Relaxed surfaces of Be3Pd4Si (Im-3m)

Miller indices refer to the conventional cell with roughly a = 5.7 Å. A slab's termination, or an adsorbate's site, needn't be the most stable one. Unless it was free, the lattice is the bulk crystal's, which may come from another functional.

A (110) slab (9 Be, 12 Pd and 3 Si atoms), relaxed in r2SCAN with the first 8 atoms held:
24
Lattice="4.9763 0 0 -1.6588 4.6917 0 0 0 24.4378" pbc="T T F"
Si 0 0 11.203
Pd 2.488 0 11.203
Pd -0.829 2.346 11.203
Be 1.659 2.346 11.203
Pd 0.829 1.173 13.235
Be 3.318 1.173 13.235
Be 0 3.519 13.235
Pd 2.488 3.519 13.235
Si 1.659 2.346 7.027
Pd 2.488 0 7.207
Pd -0.829 2.346 7.207
Be 0 0 7.28
Be 3.305 1.182 9.085
Be 0.012 3.51 9.085
Pd 0.833 1.178 9.217
Pd 2.485 3.514 9.217
Pd 2.488 0 15.191
Pd -0.829 2.346 15.191
Be 0 0 15.334
Si 1.659 2.346 15.339
Pd 0.812 1.149 17.219
Be 3.351 1.15 17.214
Be -0.033 3.542 17.214
Pd 2.505 3.543 17.219

A (211) slab (15 Be, 20 Pd and 5 Si atoms), relaxed in r2SCAN:
40
Lattice="4.9763 0 0 0 8.1263 0 0 0 26.0092" pbc="T T F"
Pd 2.458 6.086 7.418
Be 0.066 6.042 7.518
Si 3.243 0.067 8.207
Pd 0.739 0.007 8.403
Pd 0.818 4.049 8.391
Be 3.31 4.15 8.379
Be 1.637 2.004 9.441
Pd 4.095 2.039 9.407
Be 1.584 6.09 9.471
Pd 4.109 6.128 9.671
Si 0.003 4.022 10.627
Be 0.007 0.043 10.651
Pd 2.486 0.06 10.667
Pd 2.506 3.992 10.691
Be 3.36 2.006 11.768
Pd 0.881 6.063 11.816
Pd 0.834 2.029 11.856
Be 3.306 6.095 11.921
Pd 4.147 0.009 13.005
Pd 4.147 4.023 13.005
Be 1.659 4.075 13.005
Si 1.659 8.097 13.005
Be 0.012 6.095 14.088
Pd 2.483 2.029 14.153
Be 4.934 2.006 14.241
Pd 2.436 6.063 14.193
Pd 0.832 0.06 15.342
Pd 0.812 3.992 15.319
Be 3.311 0.043 15.359
Si 3.314 4.022 15.382
Pd 4.185 6.128 16.339
Be 1.733 6.09 16.538
Be 1.681 2.004 16.568
Pd 4.199 2.039 16.602
Pd 2.579 0.007 17.606
Pd 2.499 4.049 17.618
Be 0.007 4.15 17.63
Si 0.074 0.067 17.803
Be 3.252 6.042 18.491
Pd 0.859 6.086 18.592

A (431) slab (30 Be, 40 Pd and 10 Si atoms), relaxed in r2SCAN with the first 28 atoms held:
80
Lattice="4.9763 0 0 1.6588 16.9162 0 0 0 25.5491" pbc="T T F"
Be 1.659 1.301 11.084
Pd 4.147 1.301 11.084
Pd 2.488 9.759 11.084
Si 4.976 9.759 11.084
Pd 0.829 7.482 11.648
Be 3.318 7.482 11.648
Be 1.659 15.94 11.648
Pd 4.147 15.94 11.648
Si 1.659 5.205 12.211
Pd 4.147 5.205 12.211
Pd 2.488 13.663 12.211
Be 4.976 13.663 12.211
Pd 2.488 2.928 12.775
Be 4.976 2.928 12.775
Be 3.318 11.386 12.775
Pd 5.806 11.386 12.775
Pd 0.829 0.651 13.338
Si 3.318 0.651 13.338
Be 1.659 9.109 13.338
Pd 4.147 9.109 13.338
Pd 2.488 6.832 13.901
Be 4.976 6.832 13.901
Be 3.318 15.29 13.901
Pd 5.806 15.29 13.901
Pd 0.829 4.554 14.465
Be 3.318 4.554 14.465
Si 1.659 13.012 14.465
Pd 4.147 13.012 14.465
Pd 4.079 0.159 7.348
Be 1.725 0.166 7.441
Si 3.239 6.495 7.735
Pd 0.756 6.465 7.84
Be 1.604 14.935 7.786
Pd 4.099 14.88 7.793
Be 4.984 12.658 8.338
Pd 4.055 4.23 8.394
Be 1.574 4.329 8.375
Pd 2.428 12.652 8.378
Si 4.975 2.005 8.556
Pd 2.418 1.99 8.846
Pd 5.759 10.441 8.902
Be 3.25 10.457 8.869
Be 1.67 8.161 9.208
Pd 4.09 8.192 9.379
Be 4.919 16.563 9.38
Pd 2.47 16.629 9.503
Be 4.901 5.862 9.906
Si 3.278 14.297 9.916
Pd 2.445 5.915 10.029
Pd 5.786 14.331 10.039
Be 3.296 3.608 10.526
Be 1.63 11.998 10.474
Pd 0.824 3.555 10.551
Pd 4.135 12.057 10.605
Pd 4.163 2.278 14.97
Pd 2.48 10.74 14.99
Be 4.991 10.736 15.029
Be 1.668 2.325 15.091
Pd 0.824 8.39 15.49
Be 0.035 0.033 15.644
Pd 2.499 -0.001 15.553
Si 3.335 8.481 15.632
Pd 2.506 14.651 16.063
Pd 4.16 6.13 16.189
Be 5.023 14.694 16.166
Be 1.644 6.121 16.256
Pd 2.541 3.878 16.654
Pd 5.885 12.341 16.716
Si 5.032 3.908 16.847
Be 3.342 12.367 16.841
Pd 0.891 1.633 17.212
Be 3.372 1.65 17.161
Be 1.664 10.082 17.189
Pd 4.224 10.156 17.161
Be 4.891 7.927 17.56
Pd 2.44 7.905 17.688
Pd 5.86 16.361 17.755
Si 3.356 16.316 17.975
Be 1.6 14.098 18.091
Pd 4.226 14.081 18.174

A (431) slab (30 Be, 40 Pd and 10 Si atoms), relaxed in r2SCAN with the first 32 atoms held:
80
Lattice="4.9763 0 0 1.6588 16.9162 0 0 0 26.1125" pbc="T T F"
Be 1.659 0.325 11.084
Pd 4.147 0.325 11.084
Pd 2.488 8.783 11.084
Be 4.976 8.783 11.084
Pd 0.829 6.506 11.648
Si 3.318 6.506 11.648
Be 1.659 14.964 11.648
Pd 4.147 14.964 11.648
Be 1.659 4.229 12.211
Pd 4.147 4.229 12.211
Pd 2.488 12.687 12.211
Be 4.976 12.687 12.211
Pd 2.488 1.952 12.775
Si 4.976 1.952 12.775
Be 3.318 10.41 12.775
Pd 5.806 10.41 12.775
Be 1.659 8.133 13.338
Pd 4.147 8.133 13.338
Pd 2.488 16.591 13.338
Be 4.976 16.591 13.338
Pd 2.488 5.856 13.901
Be 4.976 5.856 13.901
Si 3.318 14.314 13.901
Pd 5.806 14.314 13.901
Pd 0.829 3.578 14.465
Be 3.318 3.578 14.465
Be 1.659 12.036 14.465
Pd 4.147 12.036 14.465
Be 1.659 1.301 15.028
Pd 4.147 1.301 15.028
Pd 2.488 9.759 15.028
Si 4.976 9.759 15.028
Pd 5.829 16.179 7.318
Be 3.355 16.075 7.406
Pd 4.122 13.889 7.82
Be 1.719 13.99 7.788
Si 1.567 3.275 8.295
Pd 2.467 11.711 8.344
Be 4.915 11.668 8.342
Pd 4.058 3.222 8.371
Be 4.929 1.08 8.741
Pd 2.389 0.971 8.807
Pd 5.752 9.424 8.922
Be 3.342 9.455 8.877
Be 1.598 7.201 9.429
Si 4.942 15.59 9.372
Pd 4.132 7.199 9.47
Pd 2.468 15.651 9.503
Be 4.982 4.88 9.765
Pd 2.44 4.937 9.943
Be 3.285 13.31 9.91
Pd 5.803 13.351 10.02
Be 3.26 2.626 10.464
Si 1.643 11.04 10.466
Pd 0.796 2.619 10.565
Pd 4.134 11.084 10.612
Pd 0.83 7.46 15.52
Pd 4.166 15.94 15.537
Be 3.343 7.473 15.571
Be 1.667 15.977 15.636
Pd 4.169 5.13 16.149
Pd 2.509 13.671 16.126
Be 5.019 13.706 16.207
Si 1.625 5.127 16.499
Pd 2.5 2.867 16.648
Be 5.025 2.902 16.634
Pd 5.841 11.417 16.625
Be 3.375 11.448 16.728
Pd 0.853 0.645 17.204
Pd 4.278 9.133 17.28
Si 3.337 0.662 17.43
Be 1.741 9.132 17.372
Be 4.954 6.899 17.563
Pd 2.585 6.972 17.653
Be 3.378 15.35 17.725
Pd 5.878 15.312 17.768
Pd 4.2 13.135 18.321
Si 1.69 13.06 18.54
Pd 2.592 10.84 18.743
Be 4.949 10.896 18.67

A (321) slab (21 Be, 28 Pd and 7 Si atoms), relaxed in r2SCAN with the first 20 atoms held:
56
Lattice="4.9763 0 0 -1.6588 12.4131 0 0 0 25.03" pbc="T T F"
Be 1.659 0.887 10.979
Pd 4.147 0.887 10.979
Pd 0.829 7.093 10.979
Si 3.318 7.093 10.979
Be 1.659 4.877 11.747
Pd 4.147 4.877 11.747
Pd 0.829 11.083 11.747
Be 3.318 11.083 11.747
Si 0 2.66 12.515
Pd 2.488 2.66 12.515
Pd -0.829 8.866 12.515
Be 1.659 8.866 12.515
Pd 0.829 0.443 13.283
Be 3.318 0.443 13.283
Be 0 6.65 13.283
Pd 2.488 6.65 13.283
Pd 0.829 4.433 14.051
Be 3.318 4.433 14.051
Si 0 10.64 14.051
Pd 2.488 10.64 14.051
Pd 2.507 11.912 7.32
Be 0.03 11.815 7.414
Si 1.552 3.567 7.935
Pd 4.044 3.522 8.012
Pd 0.8 9.679 8.026
Be 3.374 9.779 7.984
Be -0.052 1.431 8.579
Pd 2.379 1.325 8.654
Be 1.603 7.546 8.731
Pd -0.88 7.556 8.747
Be -0.007 5.296 9.256
Pd 2.425 5.359 9.433
Si 1.624 11.504 9.421
Pd -0.851 11.579 9.545
Be 3.257 3.116 10.159
Be -0.031 9.27 10.153
Pd 0.791 3.122 10.256
Pd 2.489 9.34 10.282
Pd 0.833 8.393 14.743
Pd 4.163 2.202 14.788
Be 3.345 8.428 14.797
Be 1.692 2.24 14.86
Pd 2.516 0.013 15.495
Be 0.049 0.042 15.593
Pd -0.797 6.157 15.57
Si 1.629 6.162 15.94
Be 0.077 4.001 16.255
Pd 2.559 3.955 16.285
Pd -0.688 10.209 16.353
Be 1.749 10.216 16.423
Be -0.008 8.02 16.84
Pd 2.592 8.1 16.918
Pd 0.866 1.854 17.032
Si 3.337 1.789 17.257
Be -0.034 12.086 17.585
Pd 2.587 12.016 17.657

A (321) slab (21 Be, 28 Pd and 7 Si atoms), relaxed in r2SCAN with the first 24 atoms held:
56
Lattice="4.9763 0 0 -1.6588 12.4131 0 0 0 24.2622" pbc="T T F"
Be 1.659 4.877 10.211
Pd 4.147 4.877 10.211
Pd 0.829 11.083 10.211
Be 3.318 11.083 10.211
Si 0 2.66 10.979
Pd 2.488 2.66 10.979
Pd -0.829 8.866 10.979
Be 1.659 8.866 10.979
Pd 0.829 0.443 11.747
Be 3.318 0.443 11.747
Be 0 6.65 11.747
Pd 2.488 6.65 11.747
Pd 0.829 4.433 12.515
Be 3.318 4.433 12.515
Si 0 10.64 12.515
Pd 2.488 10.64 12.515
Be 1.659 2.217 13.283
Pd 4.147 2.217 13.283
Pd 0.829 8.423 13.283
Be 3.318 8.423 13.283
Be 0 0 14.051
Pd 2.488 0 14.051
Pd -0.829 6.207 14.051
Si 1.659 6.207 14.051
Pd -0.798 7.458 7.3
Pd 2.409 1.29 7.371
Be 1.714 7.419 7.42
Be 0.059 1.294 7.459
Si 1.559 11.49 7.788
Be -0.001 5.337 7.966
Pd 2.405 5.259 8.009
Pd -0.939 11.483 7.978
Be 3.296 3.093 8.574
Be -0.021 9.338 8.597
Pd 0.759 3.138 8.681
Pd 2.423 9.321 8.653
Be 1.607 0.828 9.422
Si 3.283 7.064 9.399
Pd 4.134 0.888 9.533
Pd 0.818 7.15 9.541
Pd 2.51 3.933 14.713
Be 0.065 4.035 14.842
Pd -0.785 10.15 14.752
Be 1.738 10.198 14.878
Pd 0.885 1.73 15.571
Pd 2.572 7.953 15.595
Be 0 8.002 15.753
Si 3.3 1.741 15.876
Pd 2.578 11.963 16.245
Pd 0.921 5.807 16.281
Be 3.407 5.75 16.304
Be 0.077 11.859 16.279
Be 1.608 3.641 16.818
Pd 4.223 3.67 16.908
Pd 0.908 9.787 16.992
Si 3.404 9.777 17.095

A (211) slab (15 Be, 20 Pd and 5 Si atoms), relaxed in r2SCAN with the first 16 atoms held:
40
Lattice="4.9763 0 0 0 8.1263 0 0 0 24.8363" pbc="T T F"
Be 0 0 10.659
Pd 2.488 0 10.659
Si 0 4.063 10.659
Pd 2.488 4.063 10.659
Pd 0.829 2.032 11.832
Be 3.318 2.032 11.832
Pd 0.829 6.095 11.832
Be 3.318 6.095 11.832
Si 1.659 0 13.005
Pd 4.147 0 13.005
Be 1.659 4.063 13.005
Pd 4.147 4.063 13.005
Be 0 2.032 14.178
Pd 2.488 2.032 14.178
Be 0 6.095 14.178
Pd 2.488 6.095 14.178
Be 4.938 2.048 7.418
Pd 2.365 2.088 7.362
Pd 2.365 6.039 7.362
Be 4.938 6.079 7.418
Si 3.269 0 8.042
Be 3.242 4.063 8.236
Pd 0.729 0 8.34
Pd 0.689 4.063 8.315
Be 1.622 2.047 9.518
Be 1.622 6.079 9.518
Pd 4.124 2.013 9.56
Pd 4.124 6.113 9.56
Pd 0.862 0 15.304
Pd 0.848 4.063 15.288
Si 3.344 4.063 15.337
Be 3.356 0 15.382
Pd 4.246 2.025 16.532
Pd 4.246 6.102 16.532
Be 1.7 1.969 16.665
Be 1.7 6.158 16.665
Be 4.969 4.063 17.423
Pd 2.506 4.063 17.51
Pd 2.599 0 17.593
Si 0.129 0 17.676

A (210) slab (24 Be, 32 Pd and 8 Si atoms), relaxed in r2SCAN with the first 24 atoms held:
64
Lattice="5.7461 0 0 0 12.8487 0 0 0 23.9166" pbc="T T F"
Pd 1.437 4.497 10.352
Pd 4.31 4.497 10.352
Pd 1.437 10.921 10.352
Pd 4.31 10.921 10.352
Si 0 2.57 10.995
Be 2.873 2.57 10.995
Be 0 8.994 10.995
Be 2.873 8.994 10.995
Pd 1.437 0.642 11.637
Pd 4.31 0.642 11.637
Pd 1.437 7.067 11.637
Pd 4.31 7.067 11.637
Be 0 5.139 12.279
Be 2.873 5.139 12.279
Be 0 11.564 12.279
Si 2.873 11.564 12.279
Pd 1.437 3.212 12.922
Pd 4.31 3.212 12.922
Pd 1.437 9.637 12.922
Pd 4.31 9.637 12.922
Be 0 1.285 13.564
Be 2.873 1.285 13.564
Si 0 7.709 13.564
Be 2.873 7.709 13.564
Si 2.873 1.227 7.153
Be 0 1.148 7.475
Be 0 7.521 7.469
Be 2.873 7.495 7.459
Pd 1.417 5.782 7.887
Pd 4.329 5.782 7.887
Pd 1.425 12.248 7.861
Pd 4.321 12.248 7.861
Si 0 10.316 8.228
Be 2.873 3.881 8.349
Be 0 3.91 8.38
Be 2.873 10.384 8.497
Pd 1.437 2.079 8.991
Pd 4.309 2.079 8.991
Pd 1.445 8.478 9
Pd 4.302 8.478 9
Be 2.873 0.059 9.646
Be 0 0.052 9.684
Be 0 6.462 9.689
Si 2.873 6.469 9.698
Pd 1.449 5.723 14.11
Pd 4.297 5.723 14.11
Pd 1.417 12.166 14.139
Pd 4.329 12.166 14.139
Be 0 3.727 14.919
Be 0 10.184 14.904
Be 2.873 10.159 14.912
Si 2.873 3.68 14.971
Pd 1.417 1.748 15.477
Pd 4.329 1.748 15.477
Pd 1.452 8.203 15.468
Pd 4.294 8.203 15.468
Be 0 6.328 16.005
Be 2.873 6.333 16.006
Be 2.873 12.611 15.995
Si 0 12.692 16.263
Pd 1.406 4.548 16.629
Pd 4.34 4.548 16.629
Pd 1.45 10.812 16.621
Pd 4.296 10.812 16.621

A (100) slab (12 Be, 16 Pd and 4 Si atoms), relaxed in r2SCAN with the first 12 atoms held:
32
Lattice="5.7461 0 0 0 5.7461 0 0 0 25.7723" pbc="T T F"
Pd 1.437 1.437 11.45
Pd 4.31 1.437 11.45
Pd 1.437 4.31 11.45
Pd 4.31 4.31 11.45
Si 0 0 12.886
Be 2.873 0 12.886
Be 0 2.873 12.886
Be 2.873 2.873 12.886
Pd 1.437 1.437 14.323
Pd 4.31 1.437 14.323
Pd 1.437 4.31 14.323
Pd 4.31 4.31 14.323
Be 2.873 2.873 7.545
Be 2.873 0 7.571
Pd 1.423 1.427 8.594
Pd 4.323 1.427 8.594
Pd 1.423 4.319 8.594
Pd 4.323 4.319 8.594
Be 2.873 0 9.944
Be 0 0 9.996
Be 0 2.873 9.991
Si 2.873 2.873 9.972
Be 0 0 15.845
Be 2.873 0 15.758
Be 0 2.873 15.839
Si 2.873 2.873 15.804
Pd 1.436 1.429 17.212
Pd 4.31 1.429 17.212
Pd 1.436 4.317 17.212
Pd 4.31 4.317 17.212
Be 0 2.873 18.221
Si 0 0 18.548

A (310) slab (18 Be, 24 Pd and 6 Si atoms), relaxed in r2SCAN with the first 16 atoms held:
48
Lattice="5.7461 0 0 -2.8731 9.0854 0 0 0 24.274" pbc="T T F"
Be 0 0 10.774
Si 2.873 0 10.774
Pd -1.437 4.543 10.774
Pd 1.437 4.543 10.774
Be 0 2.726 11.683
Be 2.873 2.726 11.683
Pd -1.437 7.268 11.683
Pd 1.437 7.268 11.683
Pd 1.437 0.909 12.591
Pd 4.31 0.909 12.591
Be 0 5.451 12.591
Si 2.873 5.451 12.591
Pd 1.437 3.634 13.5
Pd 4.31 3.634 13.5
Be 0 8.177 13.5
Be 2.873 8.177 13.5
Si 2.878 7.279 7.142
Pd 1.468 2.74 7.227
Pd 4.277 2.74 7.229
Be -0.002 7.208 7.495
Be 0.001 1.094 8.047
Be 2.872 1.114 8.09
Pd -1.439 5.559 8.112
Pd 1.441 5.56 8.109
Si 0.001 3.681 8.842
Pd -1.439 8.385 8.837
Pd 1.44 8.385 8.833
Be 2.872 3.641 8.898
Be 0.001 6.457 9.813
Be 2.873 6.481 9.806
Pd 1.422 1.872 9.952
Pd 4.322 1.872 9.952
Pd -1.414 6.38 14.343
Pd 1.414 6.38 14.344
Si -0.002 1.757 14.429
Be 2.873 1.769 14.43
Be -0.003 4.571 15.35
Be 2.874 4.567 15.346
Pd -1.438 8.944 15.451
Pd 1.436 8.945 15.454
Pd 1.451 2.677 16.162
Pd 4.295 2.676 16.166
Be 2.873 7.024 16.171
Si -0.002 7.112 16.394
Be 2.87 1.045 16.788
Be 0.003 1.055 16.8
Pd -1.457 5.341 17.015
Pd 1.453 5.341 17.011

A (332) slab (27 Be, 36 Pd and 9 Si atoms), relaxed in r2SCAN:
72
Lattice="8.1263 0 0 0 9.5289 0 0 0 25.3057" pbc="T T F"
Pd 2.052 9.147 7.455
Be 2.095 4.384 7.568
Si 0.026 0.862 7.787
Pd 0.13 5.606 7.904
Be 3.965 0.844 7.973
Pd 4.005 5.711 7.971
Pd 6.101 2.071 8.433
Pd 2.007 2.237 8.431
Be 2.054 6.971 8.373
Be 6.077 6.922 8.534
Be 6.106 9.332 8.517
Si 4.122 3.41 8.617
Be 8.108 3.433 8.929
Pd 4.149 8.249 9.015
Pd 8.044 8.209 9.041
Pd 6.093 4.701 9.547
Be 2.014 9.506 9.658
Pd 2.026 4.705 9.766
Si 8.084 6.045 10.194
Be 4.093 6.072 10.224
Pd 4.075 1.317 10.27
Pd 8.108 1.277 10.269
Be 2.007 2.507 10.809
Be 6.101 2.595 10.798
Pd 2.044 7.309 10.83
Pd 6.087 7.378 10.904
Pd 4.071 3.886 11.399
Pd 8.081 3.891 11.432
Be 0.021 8.658 11.405
Si 4.047 8.679 11.418
Be 6.084 5.181 11.936
Pd 2.03 0.4 12.075
Pd 6.07 0.43 12.108
Be 2.04 5.208 12.107
Be 4.044 1.733 12.653
Si 8.122 1.733 12.653
Pd 4.082 6.497 12.653
Pd 8.111 6.497 12.653
Pd 6.07 3.035 13.198
Pd 2.03 3.065 13.23
Be 2.04 7.786 13.199
Be 6.084 7.813 13.369
Be 0.021 4.336 13.901
Si 4.047 4.315 13.887
Pd 4.071 9.108 13.906
Pd 8.081 9.103 13.873
Pd 6.087 5.616 14.402
Be 6.101 0.87 14.508
Be 2.007 0.958 14.497
Pd 2.044 5.685 14.475
Pd 4.075 2.149 15.036
Pd 8.108 2.189 15.037
Be 4.093 6.922 15.082
Si 8.084 6.949 15.112
Pd 2.026 8.289 15.54
Be 2.014 3.488 15.647
Pd 6.093 8.293 15.759
Pd 4.149 4.745 16.29
Pd 8.044 4.785 16.265
Be 8.108 0.032 16.377
Si 4.122 0.055 16.689
Be 6.106 3.662 16.789
Be 6.077 6.072 16.771
Pd 2.007 1.228 16.875
Pd 6.101 1.394 16.872
Be 2.054 6.023 16.933
Be 3.965 2.621 17.332
Pd 4.005 7.283 17.335
Pd 0.13 7.388 17.401
Si 0.026 2.603 17.518
Be 2.095 8.61 17.737
Pd 2.052 3.847 17.851

A (111) slab (21 Be, 28 Pd and 7 Si atoms), relaxed in r2SCAN with the first 20 atoms held:
56
Lattice="8.1263 0 0 4.0631 7.0375 0 0 0 25.8914" pbc="T T F"
Si 4.063 2.346 11.287
Be 8.126 2.346 11.287
Be 6.095 5.865 11.287
Be 10.158 5.865 11.287
Pd 0 0 12.116
Pd 4.063 0 12.116
Pd 2.032 3.519 12.116
Pd 6.095 3.519 12.116
Be 2.032 1.173 12.946
Be 6.095 1.173 12.946
Be 4.063 4.692 12.946
Si 8.126 4.692 12.946
Pd 4.063 2.346 13.775
Pd 8.126 2.346 13.775
Pd 6.095 5.865 13.775
Pd 10.158 5.865 13.775
Si 0 0 14.604
Be 4.063 0 14.604
Be 2.032 3.519 14.604
Be 6.095 3.519 14.604
Pd 8.078 0.028 7.369
Pd 10.141 3.529 7.444
Si 8.119 4.696 8.022
Be 1.959 1.263 8.09
Be 3.949 4.709 8.09
Be 6.105 1.167 8.165
Be 4.009 0.041 8.634
Be 6.032 3.545 8.634
Pd 4.102 2.323 8.832
Pd 6.123 5.848 8.823
Pd 8.018 2.398 8.88
Pd 10.058 5.932 8.88
Si 4.068 7.035 9.647
Be 10.155 3.52 9.672
Pd 2.047 1.16 10.488
Pd 6.079 1.182 10.535
Pd 4.082 4.685 10.488
Pd 8.102 4.706 10.533
Pd 2.06 1.154 15.342
Pd 4.094 4.676 15.342
Pd 6.069 1.188 15.36
Pd 8.113 4.699 15.424
Be 8.118 2.339 16.217
Be 10.16 5.875 16.217
Be 6.125 5.847 16.504
Pd 4.015 0.028 17.031
Pd 2.129 3.463 16.977
Pd 6.047 3.547 17.031
Pd 4.142 6.992 17.009
Si 4.119 2.313 17.528
Be 1.937 1.177 17.688
Be 4.012 4.771 17.688
Be 6.228 1.096 17.769
Si 8.173 4.665 17.891
Pd 8.142 2.302 18.436
Pd 10.204 5.872 18.436

A (332) slab (27 Be, 36 Pd and 9 Si atoms), relaxed in r2SCAN with the first 32 atoms held:
72
Lattice="8.1263 0 0 0 9.5289 0 0 0 24.6932" pbc="T T F"
Pd 0 1.299 10.203
Pd 4.063 1.299 10.203
Si 0 6.064 10.203
Be 4.063 6.064 10.203
Be 2.032 2.599 10.815
Be 6.095 2.599 10.815
Pd 2.032 7.363 10.815
Pd 6.095 7.363 10.815
Pd 0 3.898 11.428
Pd 4.063 3.898 11.428
Be 0 8.663 11.428
Si 4.063 8.663 11.428
Pd 2.032 0.433 12.04
Pd 6.095 0.433 12.04
Be 2.032 5.198 12.04
Be 6.095 5.198 12.04
Si 0 1.733 12.653
Be 4.063 1.733 12.653
Pd 0 6.497 12.653
Pd 4.063 6.497 12.653
Pd 2.032 3.032 13.265
Pd 6.095 3.032 13.265
Be 2.032 7.796 13.265
Be 6.095 7.796 13.265
Be 0 4.331 13.878
Si 4.063 4.331 13.878
Pd 0 9.096 13.878
Pd 4.063 9.096 13.878
Be 2.032 0.866 14.49
Be 6.095 0.866 14.49
Pd 2.032 5.631 14.49
Pd 6.095 5.631 14.49
Pd 2.046 9.141 7.404
Pd 6.08 9.141 7.404
Be 1.984 4.417 7.46
Be 6.143 4.417 7.46
Si 4.063 3.256 7.591
Si 0 0.876 7.759
Be 4.063 0.788 7.888
Pd 0 5.623 7.868
Pd 4.063 5.598 7.91
Be 0 3.358 8.233
Be 2.065 6.954 8.338
Be 6.061 6.954 8.338
Pd 2.066 2.243 8.419
Pd 6.06 2.243 8.419
Pd 0 8.188 9.032
Pd 4.063 8.164 9.006
Be 2.029 0.004 9.606
Be 6.097 0.004 9.606
Pd 2.029 4.764 9.703
Pd 6.097 4.764 9.703
Pd 4.063 2.139 14.999
Pd 0 2.171 15.016
Si 0 6.927 15.12
Be 4.063 6.912 15.093
Pd 2.033 8.296 15.675
Pd 6.093 8.296 15.675
Be 0 0.023 16.316
Pd 0 4.721 16.284
Pd 4.063 4.678 16.298
Si 4.063 9.527 16.543
Pd 2.044 1.347 16.818
Pd 6.083 1.347 16.818
Be 2.011 3.649 16.77
Be 6.115 3.649 16.77
Be 2.071 6.081 16.823
Be 6.055 6.081 16.823
Be 4.063 2.564 17.25
Pd 4.063 7.255 17.307
Pd 0 7.346 17.364
Si 0 2.542 17.463
